Relaxed structures from a DFT study of HNEtMe adsorbed on bare Mo(110)

They can include metastable forms and reference structures, such as a clean host or a free molecule. Learned potentials proposed many of the starting structures, and made any amorphous part.

A slab (C3H9Mo64N), relaxed in r2SCAN+rVV10 with the first 32 atoms held:
77
Lattice="10.8912 0 0 -3.6304 10.2683 0 0 0 28" pbc="T T F"
Mo 0.908 1.284 5
Mo 3.63 1.284 5
Mo 6.353 1.284 5
Mo 9.076 1.284 5
Mo 0 3.851 5
Mo 2.723 3.851 5
Mo 5.446 3.851 5
Mo 8.168 3.851 5
Mo -0.908 6.418 5
Mo 1.815 6.418 5
Mo 4.538 6.418 5
Mo 7.261 6.418 5
Mo -1.815 8.985 5
Mo 0.908 8.985 5
Mo 3.63 8.985 5
Mo 6.353 8.985 5
Mo 0 0 7.223
Mo 2.723 0 7.223
Mo 5.446 0 7.223
Mo 8.168 0 7.223
Mo -0.908 2.567 7.223
Mo 1.815 2.567 7.223
Mo 4.538 2.567 7.223
Mo 7.261 2.567 7.223
Mo -1.815 5.134 7.223
Mo 0.908 5.134 7.223
Mo 3.63 5.134 7.223
Mo 6.353 5.134 7.223
Mo -2.723 7.701 7.223
Mo 0 7.701 7.223
Mo 2.723 7.701 7.223
Mo 5.446 7.701 7.223
Mo 0.907 1.283 9.448
Mo 6.354 1.282 9.448
Mo 2.723 3.851 9.448
Mo 8.169 3.851 9.449
Mo -0.908 6.417 9.45
Mo 3.613 1.294 9.46
Mo 9.074 1.285 9.454
Mo 0.016 3.838 9.463
Mo 5.448 3.851 9.45
Mo 1.813 6.418 9.456
Mo 4.537 6.416 9.456
Mo 7.261 6.42 9.454
Mo -1.813 8.982 9.453
Mo 0.909 8.985 9.451
Mo 3.632 8.985 9.457
Mo 6.355 8.986 9.457
Mo 5.449 0 11.587
Mo 4.555 2.578 11.56
Mo 7.257 2.567 11.583
Mo 9.981 2.56 11.58
Mo 0.913 5.144 11.573
Mo 3.644 5.145 11.58
Mo 6.357 5.134 11.594
Mo 9.069 5.142 11.578
Mo -2.722 7.696 11.592
Mo 0 7.7 11.587
Mo 2.722 7.705 11.595
Mo 5.444 7.697 11.593
Mo 7.248 10.247 11.569
Mo -0.905 10.259 11.573
Mo 4.529 10.266 11.591
Mo 1.807 2.564 11.723
H -0.805 2.585 14.049
N 1.928 2.59 14.056
H 2.844 3.043 14.063
H 0.977 4.442 14.248
H 2.925 0.757 14.299
H 1.18 0.691 14.592
C 2.077 1.291 14.737
C 1.019 3.498 14.805
C -0.369 2.935 14.997
H -1.033 3.708 15.385
H -0.385 2.089 15.685
H 2.258 1.426 15.81
H 1.469 3.716 15.783

A slab (C3H9Mo64N), relaxed in r2SCAN+rVV10 with the first 32 atoms held:
77
Lattice="10.8912 0 0 -3.6304 10.2683 0 0 0 28" pbc="T T F"
Mo 0.908 1.284 5
Mo 3.63 1.284 5
Mo 6.353 1.284 5
Mo 9.076 1.284 5
Mo 0 3.851 5
Mo 2.723 3.851 5
Mo 5.446 3.851 5
Mo 8.168 3.851 5
Mo -0.908 6.418 5
Mo 1.815 6.418 5
Mo 4.538 6.418 5
Mo 7.261 6.418 5
Mo -1.815 8.985 5
Mo 0.908 8.985 5
Mo 3.63 8.985 5
Mo 6.353 8.985 5
Mo 0 0 7.223
Mo 2.723 0 7.223
Mo 5.446 0 7.223
Mo 8.168 0 7.223
Mo -0.908 2.567 7.223
Mo 1.815 2.567 7.223
Mo 4.538 2.567 7.223
Mo 7.261 2.567 7.223
Mo -1.815 5.134 7.223
Mo 0.908 5.134 7.223
Mo 3.63 5.134 7.223
Mo 6.353 5.134 7.223
Mo -2.723 7.701 7.223
Mo 0 7.701 7.223
Mo 2.723 7.701 7.223
Mo 5.446 7.701 7.223
Mo 8.171 3.849 9.448
Mo 4.534 6.417 9.447
Mo 0.908 8.985 9.45
Mo 6.353 8.985 9.449
Mo 0.906 1.282 9.457
Mo 3.628 1.281 9.457
Mo 6.352 1.284 9.45
Mo 9.073 1.285 9.451
Mo 5.447 3.848 9.454
Mo 0.001 3.851 9.454
Mo 2.725 3.851 9.456
Mo -0.909 6.418 9.451
Mo 1.815 6.418 9.454
Mo 7.245 6.431 9.463
Mo -1.812 8.985 9.455
Mo 3.646 8.973 9.458
Mo 0.007 0.026 11.567
Mo 2.729 0.004 11.59
Mo 5.447 0.001 11.583
Mo 8.178 0.005 11.573
Mo 1.821 2.569 11.593
Mo 4.536 2.563 11.596
Mo 7.262 2.564 11.59
Mo 9.978 2.576 11.593
Mo -1.812 5.126 11.586
Mo 0.904 5.135 11.592
Mo 3.624 5.12 11.583
Mo 6.348 5.108 11.554
Mo -2.709 7.696 11.58
Mo 0.005 7.702 11.585
Mo 2.721 7.693 11.575
Mo 5.432 7.72 11.717
H 7.731 7.486 13.889
N 5.642 7.583 14.027
H 5.512 6.576 14.131
H 3.597 7.893 14.413
H 7.084 9.007 14.533
C 6.978 7.92 14.572
H 4.619 9.326 14.606
C 4.561 8.249 14.781
H 4.631 8.046 15.853
H 7.129 6.28 15.973
C 7.256 7.366 15.958
H -2.601 7.582 16.229
H 6.613 7.805 16.721

A slab (C3H9Mo64N), relaxed in r2SCAN+rVV10 with the first 32 atoms held:
77
Lattice="10.8912 0 0 -3.6304 10.2683 0 0 0 28" pbc="T T F"
Mo 0.908 1.284 5
Mo 3.63 1.284 5
Mo 6.353 1.284 5
Mo 9.076 1.284 5
Mo 0 3.851 5
Mo 2.723 3.851 5
Mo 5.446 3.851 5
Mo 8.168 3.851 5
Mo -0.908 6.418 5
Mo 1.815 6.418 5
Mo 4.538 6.418 5
Mo 7.261 6.418 5
Mo -1.815 8.985 5
Mo 0.908 8.985 5
Mo 3.63 8.985 5
Mo 6.353 8.985 5
Mo 0 0 7.223
Mo 2.723 0 7.223
Mo 5.446 0 7.223
Mo 8.168 0 7.223
Mo -0.908 2.567 7.223
Mo 1.815 2.567 7.223
Mo 4.538 2.567 7.223
Mo 7.261 2.567 7.223
Mo -1.815 5.134 7.223
Mo 0.908 5.134 7.223
Mo 3.63 5.134 7.223
Mo 6.353 5.134 7.223
Mo -2.723 7.701 7.223
Mo 0 7.701 7.223
Mo 2.723 7.701 7.223
Mo 5.446 7.701 7.223
Mo 3.632 1.28 9.45
Mo 6.355 1.283 9.45
Mo 2.723 3.851 9.45
Mo -0.906 6.417 9.45
Mo 4.541 6.419 9.444
Mo 0.905 8.986 9.448
Mo 0.909 1.284 9.456
Mo 9.077 1.286 9.458
Mo 8.167 3.85 9.451
Mo -0.002 3.852 9.457
Mo 5.43 3.862 9.459
Mo 1.831 6.405 9.461
Mo 7.263 6.418 9.451
Mo -1.817 8.984 9.454
Mo 3.627 8.986 9.455
Mo 6.351 8.982 9.457
Mo 0 0 11.593
Mo 5.444 0.002 11.59
Mo 8.166 0.007 11.594
Mo 1.809 2.542 11.571
Mo 4.534 2.549 11.565
Mo 7.26 2.565 11.591
Mo 9.977 2.565 11.594
Mo 0.897 5.132 11.582
Mo 6.357 5.136 11.572
Mo 9.071 5.134 11.585
Mo -2.719 7.7 11.59
Mo -0.004 7.711 11.58
Mo 2.731 7.714 11.563
Mo 5.454 7.716 11.577
Mo -0.906 10.264 11.594
Mo 3.632 5.138 11.717
H 1.42 4.938 13.957
N 3.506 5.055 14.036
H 3.612 4.044 14.128
H 5.563 5.347 14.365
H 2.063 6.487 14.519
C 2.183 5.404 14.606
H 4.552 6.776 14.633
C 4.613 5.695 14.774
H 4.581 5.458 15.84
C 1.947 4.916 16.025
H 2.107 3.837 16.097
H 0.912 5.117 16.304
H 2.589 5.415 16.751

A slab (C3H9Mo64N), relaxed in r2SCAN+rVV10 with the first 32 atoms held:
77
Lattice="10.8912 0 0 -3.6304 10.2683 0 0 0 28" pbc="T T F"
Mo 0.908 1.284 5
Mo 3.63 1.284 5
Mo 6.353 1.284 5
Mo 9.076 1.284 5
Mo 0 3.851 5
Mo 2.723 3.851 5
Mo 5.446 3.851 5
Mo 8.168 3.851 5
Mo -0.908 6.418 5
Mo 1.815 6.418 5
Mo 4.538 6.418 5
Mo 7.261 6.418 5
Mo -1.815 8.985 5
Mo 0.908 8.985 5
Mo 3.63 8.985 5
Mo 6.353 8.985 5
Mo 0 0 7.223
Mo 2.723 0 7.223
Mo 5.446 0 7.223
Mo 8.168 0 7.223
Mo -0.908 2.567 7.223
Mo 1.815 2.567 7.223
Mo 4.538 2.567 7.223
Mo 7.261 2.567 7.223
Mo -1.815 5.134 7.223
Mo 0.908 5.134 7.223
Mo 3.63 5.134 7.223
Mo 6.353 5.134 7.223
Mo -2.723 7.701 7.223
Mo 0 7.701 7.223
Mo 2.723 7.701 7.223
Mo 5.446 7.701 7.223
Mo 6.356 1.282 9.449
Mo 2.72 3.85 9.448
Mo 8.166 3.851 9.449
Mo 0.905 8.986 9.449
Mo 0.91 1.284 9.456
Mo 3.634 1.281 9.452
Mo 9.08 1.287 9.456
Mo -0.001 3.851 9.454
Mo 5.429 3.863 9.461
Mo -0.904 6.417 9.451
Mo 1.83 6.403 9.464
Mo 4.538 6.417 9.451
Mo 7.262 6.417 9.454
Mo -1.817 8.982 9.455
Mo 3.627 8.987 9.452
Mo 6.351 8.984 9.456
Mo 5.446 0 11.592
Mo 8.166 0.006 11.598
Mo 1.81 2.54 11.567
Mo 4.53 2.552 11.565
Mo 7.263 2.557 11.581
Mo 9.977 2.564 11.587
Mo 0.902 5.132 11.597
Mo 6.366 5.138 11.582
Mo 9.073 5.134 11.576
Mo -2.717 7.704 11.593
Mo -0.002 7.711 11.582
Mo 2.731 7.724 11.564
Mo 5.452 7.728 11.569
Mo -3.631 10.266 11.593
Mo -0.904 10.26 11.596
Mo 3.636 5.128 11.719
H 0.954 4.581 13.837
H 5.86 5.647 14.008
N 3.789 5.208 14.061
H 3.574 6.2 14.177
H 5.446 3.959 14.417
H 2.935 3.388 14.628
C 5.162 5.002 14.561
C 1.414 4.915 14.786
C 2.842 4.442 14.909
H 1.326 6 14.864
H 0.798 4.46 15.565
H 5.238 5.26 15.624
H 3.166 4.536 15.954

A slab (C3H9Mo64N), relaxed in rev-vdW-DF2 with the first 32 atoms held:
77
Lattice="10.9054 0 0 -3.6351 10.2817 0 0 0 28.0364" pbc="T T F"
Mo 0.909 1.286 5.007
Mo 3.635 1.286 5.007
Mo 6.361 1.286 5.007
Mo 9.088 1.286 5.007
Mo 0 3.856 5.007
Mo 2.727 3.856 5.007
Mo 5.453 3.856 5.007
Mo 8.179 3.856 5.007
Mo -0.909 6.426 5.007
Mo 1.817 6.426 5.007
Mo 4.544 6.426 5.007
Mo 7.27 6.426 5.007
Mo -1.817 8.997 5.007
Mo 0.909 8.997 5.007
Mo 3.635 8.997 5.007
Mo 6.361 8.997 5.007
Mo 0 0 7.232
Mo 2.727 0 7.232
Mo 5.453 0 7.232
Mo 8.179 0 7.232
Mo -0.909 2.57 7.232
Mo 1.817 2.57 7.232
Mo 4.544 2.57 7.232
Mo 7.27 2.57 7.232
Mo -1.817 5.141 7.232
Mo 0.909 5.141 7.232
Mo 3.635 5.141 7.232
Mo 6.361 5.141 7.232
Mo -2.727 7.711 7.232
Mo 0 7.711 7.232
Mo 2.727 7.711 7.232
Mo 5.453 7.711 7.232
Mo 0.908 1.285 9.459
Mo 3.617 1.296 9.471
Mo 6.362 1.284 9.459
Mo 9.085 1.286 9.465
Mo 0.017 3.842 9.472
Mo 2.726 3.855 9.461
Mo 5.456 3.857 9.461
Mo 8.18 3.857 9.459
Mo -0.909 6.426 9.46
Mo 1.816 6.428 9.466
Mo 4.542 6.424 9.465
Mo 7.27 6.428 9.464
Mo -1.816 8.993 9.463
Mo 0.91 8.997 9.461
Mo 3.637 8.997 9.467
Mo 6.364 8.998 9.466
Mo 5.457 0 11.599
Mo 4.561 2.583 11.574
Mo 7.268 2.571 11.596
Mo 9.995 2.562 11.59
Mo 6.365 5.141 11.606
Mo 9.082 5.149 11.59
Mo 0.915 5.152 11.585
Mo 3.649 5.153 11.595
Mo -2.725 7.708 11.605
Mo 0.001 7.711 11.6
Mo 2.725 7.715 11.607
Mo 5.452 7.708 11.605
Mo -0.909 10.275 11.583
Mo 4.537 10.28 11.604
Mo 7.26 10.262 11.586
Mo 1.81 2.571 11.74
H -0.81 2.544 14.074
N 1.951 2.649 14.079
H 2.843 3.167 14.051
H 3.081 0.885 14.331
H 0.901 4.458 14.262
H 1.339 0.702 14.663
C 2.201 1.371 14.781
C 0.995 3.514 14.83
C -0.368 2.885 15.033
H -1.061 3.623 15.459
H -0.336 2.012 15.701
H 1.442 3.763 15.812
H 2.393 1.539 15.857

A slab (C3H9Mo64N), relaxed in vdW-DF2 with the first 32 atoms held:
77
Lattice="11.1831 0 0 -3.7277 10.5435 0 0 0 28.7504" pbc="T T F"
Mo 0.932 1.318 5.134
Mo 3.727 1.318 5.134
Mo 6.523 1.318 5.134
Mo 9.319 1.318 5.134
Mo 0 3.954 5.134
Mo 2.796 3.954 5.134
Mo 5.592 3.954 5.134
Mo 8.387 3.954 5.134
Mo -0.932 6.59 5.134
Mo 1.864 6.59 5.134
Mo 4.66 6.59 5.134
Mo 7.456 6.59 5.134
Mo -1.864 9.226 5.134
Mo 0.932 9.226 5.134
Mo 3.727 9.226 5.134
Mo 6.523 9.226 5.134
Mo 0 0 7.417
Mo 2.796 0 7.417
Mo 5.592 0 7.417
Mo 8.387 0 7.417
Mo -0.932 2.636 7.417
Mo 1.864 2.636 7.417
Mo 4.66 2.636 7.417
Mo 7.456 2.636 7.417
Mo -1.864 5.272 7.417
Mo 0.932 5.272 7.417
Mo 3.727 5.272 7.417
Mo 6.523 5.272 7.417
Mo -2.796 7.907 7.417
Mo 0 7.907 7.417
Mo 2.796 7.907 7.417
Mo 5.592 7.907 7.417
Mo 0.932 1.319 9.705
Mo 3.706 1.332 9.718
Mo 6.524 1.316 9.704
Mo 9.316 1.318 9.709
Mo 0.02 3.938 9.719
Mo 2.793 3.951 9.709
Mo 5.595 3.955 9.707
Mo 8.387 3.955 9.704
Mo -0.933 6.59 9.705
Mo 1.863 6.592 9.71
Mo 4.658 6.587 9.71
Mo 7.455 6.592 9.709
Mo -1.862 9.222 9.708
Mo 0.934 9.226 9.704
Mo 3.73 9.225 9.711
Mo 6.526 9.228 9.71
Mo 5.596 -0.001 11.895
Mo 8.38 -0.001 11.899
Mo 7.453 2.636 11.895
Mo 10.25 2.624 11.88
Mo 4.677 2.65 11.87
Mo 0.94 5.286 11.878
Mo 3.742 5.285 11.893
Mo 6.528 5.273 11.903
Mo 9.314 5.278 11.889
Mo -2.794 7.903 11.901
Mo 0.001 7.907 11.898
Mo 2.795 7.912 11.902
Mo 5.591 7.905 11.903
Mo -0.936 10.535 11.874
Mo 7.445 10.524 11.886
Mo 1.854 2.638 12.065
N 2.029 2.728 14.53
H 2.897 3.268 14.496
H -0.765 2.599 14.611
H 3.227 0.998 14.79
H 0.928 4.51 14.764
H 1.512 0.755 15.151
C 2.346 1.448 15.247
C 1.056 3.577 15.319
C -0.301 2.91 15.553
H -0.976 3.622 16.032
H -0.225 2.03 16.195
H 2.545 1.634 16.309
H 1.517 3.825 16.284
